Relaxed crystal structures

Cu2CoI4 (I-42m), relaxed in r2SCAN+U+rVV10:
{"group": "I-42m", "cell": {"a": 5.999, "c": 11.717}, "sites": [["Cu", "4d", 0, 0.5, 0.25], ["Co", "2a", 0, 0, 0], ["I", "8i", 0.2567, 0.2567, 0.1229]]}

Rb2CoI4 (P21/m), relaxed in r2SCAN+U+rVV10:
{"group": "P2_1/m", "cell": {"a": 7.583, "b": 8.03, "c": 10.288, "beta": 109.76}, "sites": [["Rb", "2e", 0.8028, 0.25, 0.4622], ["Rb", "2e", 0.7028, 0.25, 0.9134], ["Co", "2e", 0.1986, 0.25, 0.2854], ["I", "2e", 0.4196, 0.25, 0.1393], ["I", "2e", 0.369, 0.25, 0.5541], ["I", "4f", -0.0242, 0.9944, 0.2208]]}

Co2OI2 (I4/mmm), relaxed in r2SCAN+U+rVV10:
{"group": "I4/mmm", "cell": {"a": 4.042, "c": 14.037}, "sites": [["Co", "4c", 0, 0.5, 0], ["O", "2a", 0, 0, 0], ["I", "4e", 0, 0, 0.3575]]}

CoMoI5 (Ama2), relaxed in r2SCAN+U+rVV10:
{"group": "Ama2", "cell": {"a": 6.754, "b": 7.062, "c": 23.101}, "sites": [["Co", "4a", 0, 0, 0], ["Mo", "4a", 0, 0, 0.2548], ["I", "4b", 0.25, 0.1657, 0.3392], ["I", "4b", 0.25, 0.1708, 0.1715], ["I", "4b", 0.25, 0.1811, 0.7538], ["I", "4b", 0.25, 0.2058, 0.9409], ["I", "4b", 0.25, 0.2651, 0.5504]]}

CoWI5 (Ama2), relaxed in r2SCAN+U+rVV10:
{"group": "Ama2", "cell": {"a": 6.71, "b": 7.068, "c": 23.127}, "sites": [["Co", "4a", 0, 0, 0], ["W", "4a", 0, 0, 0.2549], ["I", "4b", 0.25, 0.1654, 0.3391], ["I", "4b", 0.25, 0.1699, 0.1717], ["I", "4b", 0.25, 0.1815, 0.7539], ["I", "4b", 0.25, 0.2061, 0.9407], ["I", "4b", 0.25, 0.265, 0.5507]]}

CoWI5 (Cmme), relaxed in r2SCAN+U+rVV10:
{"group": "Cmme", "cell": {"a": 22.656, "b": 6.713, "c": 7.119}, "sites": [["W", "4c", 0, 0, 0], ["Co", "4b", 0.25, 0, 0.5], ["I", "4g", 0, 0.25, 0.3168], ["I", "8n", 0.0858, 0.25, 0.8351], ["I", "8n", 0.1898, 0.25, 0.2935]]}

CoTiI5 (Cmme), relaxed in r2SCAN+U+rVV10:
{"group": "Cmme", "cell": {"a": 6.65, "b": 22.805, "c": 7.1}, "sites": [["Co", "4a", 0.25, 0, 0], ["Ti", "4f", 0.25, 0.25, 0.5], ["I", "4g", 0, 0.25, 0.1816], ["I", "8m", 0, 0.0603, 0.2076], ["I", "8m", 0, 0.1641, 0.6651]]}

CoWI5 (C2/m), relaxed in r2SCAN+U+rVV10:
{"group": "C2/m", "cell": {"a": 6.985, "b": 22.521, "c": 6.771, "beta": 94.42}, "sites": [["W", "2a", 0, 0, 0], ["W", "2c", 0, 0, 0.5], ["Co", "4g", 0, 0.2451, 0], ["I", "4i", 0.3206, 0, 0.273], ["I", "8j", 0.8315, 0.0858, 0.2384], ["I", "8j", 0.2814, 0.196, 0.2293]]}
